Relaxed structures: P4/mcc NbTe4(100) on P6/mmm TaB2(10-11)

3 cells of NbTe4(100) on 10 of TaB2(10-11), with [011] along [2-1-1-3]; the film is strained by +1.7% and −4.9% in the plane and +0.4% along its normal. The learned potential PET-MAD placed the film on the substrate, for up to three pairs of terminations. DFT then relaxed up to 6 Å on each side of the interface, with the rest of the substrate held and the rest of the film rigid, and the same atoms of each slab alone.

The interface (120 B, 12 Nb, 60 Ta and 48 Te atoms), relaxed in r2SCAN+rVV10:
240
Lattice="-3.082 -8.5047 0 12.3279 -8.5047 0 0 0 38.4" pbc="T T F"
B 9.248 -15.171 7.102
B 1.543 -10.919 7.102
B 4.625 -10.919 7.102
B 7.707 -10.919 7.102
B 10.789 -10.919 7.102
B 0.002 -6.666 7.102
B 3.084 -6.666 7.102
B 6.166 -6.666 7.102
B 9.248 -6.666 7.102
B 1.543 -2.414 7.102
B 7.706 -14.518 7.378
B 0.001 -10.266 7.378
B 3.083 -10.266 7.378
B 6.165 -10.266 7.378
B 9.247 -10.266 7.378
B -1.54 -6.013 7.378
B 1.542 -6.013 7.378
B 4.624 -6.013 7.378
B 7.706 -6.013 7.378
B 0.001 -1.761 7.378
Ta 3.083 -12.699 7.508
Ta 6.165 -12.699 7.508
Ta 9.247 -12.699 7.508
Ta -1.54 -8.447 7.508
Ta 1.542 -8.447 7.508
Ta 4.624 -8.447 7.508
Ta 7.706 -8.447 7.508
Ta 10.788 -8.447 7.508
Ta 0.001 -4.194 7.508
Ta 3.083 -4.194 7.508
B 4.624 -13.423 9.144
B 7.706 -13.423 9.144
B 0.001 -9.17 9.144
B 3.083 -9.17 9.144
B 6.165 -9.17 9.144
B 9.247 -9.17 9.144
B -1.54 -4.918 9.144
B 1.542 -4.918 9.144
B 4.624 -4.918 9.144
B 0.001 -0.666 9.144
Ta 9.247 -15.238 9.499
Ta 1.542 -10.986 9.499
Ta 4.624 -10.986 9.499
Ta 7.706 -10.986 9.499
Ta 10.788 -10.986 9.499
Ta 0.002 -6.734 9.499
Ta 3.083 -6.734 9.499
Ta 6.165 -6.734 9.499
Ta 9.247 -6.734 9.499
Ta 1.543 -2.481 9.499
B 6.164 -12.832 9.822
B 9.246 -12.832 9.822
B -1.541 -8.58 9.822
B 1.541 -8.58 9.822
B 4.623 -8.58 9.822
B 7.705 -8.58 9.822
B 10.787 -8.58 9.822
B 0 -4.327 9.822
B 3.082 -4.327 9.822
B 6.164 -4.327 9.822
B 7.705 -15.937 11.214
B 3.082 -11.684 11.214
B 6.164 -11.684 11.214
B 9.246 -11.684 11.214
B -1.541 -7.432 11.214
B 1.541 -7.432 11.214
B 4.623 -7.432 11.214
B 7.705 -7.432 11.214
B 0 -3.18 11.214
B 3.082 -3.18 11.214
Ta 4.623 -13.528 11.556
Ta 7.705 -13.528 11.556
Ta 0 -9.275 11.556
Ta 3.082 -9.275 11.556
Ta 6.164 -9.275 11.556
Ta 9.246 -9.275 11.556
Ta -1.541 -5.023 11.556
Ta 1.541 -5.023 11.556
Ta 4.623 -5.023 11.556
Ta 0 -0.771 11.556
B 9.246 -15.377 11.905
B 1.541 -11.125 11.905
B 4.623 -11.125 11.905
B 7.705 -11.125 11.905
B 10.787 -11.125 11.905
B 0 -6.873 11.905
B 3.082 -6.873 11.905
B 6.164 -6.873 11.905
B 9.246 -6.873 11.905
B 1.541 -2.62 11.905
B 6.164 -14.261 13.29
B 9.246 -14.261 13.29
B 1.541 -10.008 13.29
B 4.623 -10.008 13.29
B 7.705 -10.008 13.29
B 10.787 -10.008 13.29
B 0 -5.756 13.29
B 3.082 -5.756 13.29
B 6.164 -5.756 13.29
B 1.541 -1.504 13.29
Ta 3.088 -11.852 13.623
Ta 6.16 -11.855 13.635
Ta 9.238 -11.845 13.631
Ta -1.547 -7.596 13.63
Ta 1.535 -7.592 13.623
Ta 4.625 -7.596 13.62
Ta 7.698 -7.596 13.62
Ta 10.782 -7.594 13.62
Ta -0.011 -3.344 13.634
Ta 3.081 -3.339 13.622
B 4.625 -13.694 13.989
B 7.693 -13.688 13.989
B -0.01 -9.44 13.983
B 3.079 -9.44 13.981
B 6.167 -9.443 13.987
B 9.237 -9.434 13.983
B -1.544 -5.191 13.996
B 1.534 -5.185 13.986
B 4.627 -5.187 13.989
B 0 -0.938 13.99
B 9.229 -16.799 15.378
B 4.614 -12.552 15.399
B 7.693 -12.54 15.386
B 10.777 -12.545 15.386
B -0.009 -8.304 15.366
B 3.083 -8.292 15.366
B 6.165 -8.286 15.373
B 9.234 -8.289 15.378
B 1.535 -4.047 15.37
B 4.617 -4.046 15.382
Ta 6.158 -14.387 15.705
Ta 9.222 -14.381 15.699
Ta 1.537 -10.141 15.682
Ta 4.624 -10.132 15.676
Ta 7.7 -10.13 15.712
Ta 10.765 -10.131 15.687
Ta -0.006 -5.888 15.706
Ta 3.08 -5.88 15.681
Ta 6.165 -5.885 15.701
Ta 1.535 -1.635 15.706
B 3.075 -11.972 16.076
B 6.153 -11.963 16.092
B 9.223 -11.955 16.082
B -1.552 -7.72 16.069
B 1.543 -7.711 16.051
B 4.627 -7.714 16.062
B 7.703 -7.72 16.077
B 10.76 -7.703 16.064
B -0.004 -3.468 16.078
B 3.083 -3.457 16.074
B -1.559 -6.598 17.544
B 3.057 -10.84 17.559
B 6.148 -10.824 17.592
B 1.552 -6.652 17.61
B 4.62 -6.631 17.648
B -0.017 -2.358 17.613
Ta 9.224 -16.921 17.696
Ta 7.699 -12.682 17.74
Ta 10.773 -12.683 17.718
B 9.249 -10.837 17.653
Ta 0.01 -8.462 17.685
Ta 3.074 -8.446 17.687
Ta 6.165 -8.407 17.711
Ta 1.542 -4.199 17.696
Ta 4.603 -4.206 17.748
B 3.088 -2.394 17.687
B 7.708 -15.084 17.764
Ta 4.601 -12.673 17.759
Ta 9.265 -8.401 17.762
B 7.702 -6.591 17.899
B 6.163 -14.453 18.127
B 9.258 -14.499 18.103
B 1.536 -10.255 18.091
B 10.789 -10.263 18.08
B 4.607 -10.221 18.094
B -0.001 -6.119 18.139
B 3.071 -6.034 18.074
B 6.143 -6 18.109
B 1.534 -1.834 18.157
B 7.681 -10.258 18.257
Te -1.557 -8.936 19.98
Te 0.087 -4.959 20.043
Te 3.958 -11.268 20.404
Te 7.699 -11.301 20.463
Te 4.504 -5.305 20.525
Te 9.833 -8.197 20.624
Te 6.238 -8.497 21.622
Te 2.003 -7.776 21.633
Te 9.472 -14.391 21.78
Te 5.101 -13.784 21.783
Te 11.205 -10.766 21.798
Te 3.294 -2.807 21.793
Nb 5.748 -11.128 22.645
Nb 8.638 -9.712 22.729
Nb -0.302 -6.669 22.745
Nb 2.739 -12.485 22.784
Nb 11.576 -8.28 22.885
Nb 2.757 -5.322 22.862
Te 3.266 -9.861 23.546
Te 8.131 -12.317 23.646
Te -1.142 -9.262 23.55
Te 5.146 -6.605 23.658
Te 0.259 -4.136 23.665
Te 9.205 -7.071 23.82
Te 4.627 -12.579 24.911
Te 6.758 -9.575 24.884
Te 1.503 -6.934 24.942
Te -2.378 -6.695 24.89
Te 10.593 -9.851 24.992
Te 3.879 -3.816 24.973
Te 7.693 -11.285 27.113
Te 3.744 -10.837 27.112
Te -1.553 -8.45 27.113
Te 9.908 -8.002 27.112
Te 4.611 -5.615 27.113
Te 0.662 -5.167 27.112
Te 9.418 -14.09 28.35
Te 5.105 -13.698 28.355
Te 11.268 -10.863 28.355
Te 6.336 -8.42 28.35
Te 2.023 -8.028 28.355
Te 3.254 -2.751 28.35
Nb 5.718 -11.056 29.231
Nb 8.8 -9.636 29.243
Nb 11.882 -8.221 29.231
Nb -0.446 -6.802 29.243
Nb 2.636 -5.386 29.231
Nb 5.718 -3.967 29.243
Te 8.166 -12.201 30.374
Te 3.265 -9.908 30.373
Te -1.08 -9.366 30.374
Te 9.429 -7.073 30.373
Te 5.084 -6.531 30.374
Te 0.183 -4.238 30.373
Te 4.459 -12.343 31.464
Te 6.979 -9.775 31.468
Te 10.623 -9.508 31.464
Te -2.267 -6.94 31.468
Te 1.377 -6.673 31.464
Te 3.897 -4.105 31.468

The strained slab of P4/mcc NbTe4(100) alone (12 Nb and 48 Te atoms), relaxed in r2SCAN+rVV10:
60
Lattice="-3.082 -8.5047 0 12.3279 -8.5047 0 0 0 24" pbc="T T F"
Te 3.931 -11.137 6.585
Te 7.58 -10.903 6.584
Te 10.095 -8.303 6.585
Te -1.666 -8.068 6.584
Te 0.849 -5.468 6.585
Te 4.498 -5.233 6.584
Te 9.456 -14.123 7.675
Te 5.137 -13.59 7.674
Te 11.301 -10.755 7.674
Te 6.374 -8.453 7.675
Te 2.055 -7.92 7.674
Te 3.292 -2.783 7.675
Nb 8.838 -16.692 8.784
Nb 2.673 -12.438 8.788
Nb 5.756 -11.022 8.784
Nb 8.837 -9.603 8.788
Nb -0.409 -6.768 8.788
Nb 2.674 -5.352 8.784
Te 8.245 -12.257 9.686
Te 3.265 -9.783 9.686
Te -1.001 -9.422 9.686
Te 9.429 -6.948 9.686
Te 5.163 -6.587 9.686
Te 0.183 -4.113 9.686
Te 4.625 -12.612 10.931
Te 10.789 -9.777 10.931
Te 6.886 -9.43 10.933
Te 1.543 -6.942 10.931
Te -2.36 -6.596 10.933
Te 3.804 -3.761 10.933
Te 3.775 -10.8 13.049
Te 9.939 -7.965 13.049
Te 0.693 -5.13 13.049
Te 7.724 -11.249 13.05
Te -1.522 -8.414 13.05
Te 4.642 -5.579 13.05
Te 9.449 -14.053 14.287
Te 5.136 -13.662 14.292
Te 11.3 -10.827 14.292
Te 6.367 -8.384 14.287
Te 2.054 -7.992 14.292
Te 3.285 -2.714 14.287
Nb 8.831 -16.689 15.168
Nb 2.667 -12.435 15.18
Nb 5.749 -11.02 15.168
Nb 8.831 -9.6 15.18
Nb -0.415 -6.765 15.18
Nb 2.667 -5.35 15.168
Te 8.197 -12.164 16.311
Te 3.296 -9.871 16.311
Te -1.049 -9.329 16.311
Te 9.46 -7.037 16.311
Te 5.115 -6.494 16.311
Te 0.214 -4.202 16.311
Te 4.49 -12.306 17.401
Te 7.01 -9.738 17.405
Te 10.654 -9.472 17.401
Te -2.236 -6.903 17.405
Te 1.408 -6.637 17.401
Te 3.928 -4.068 17.405
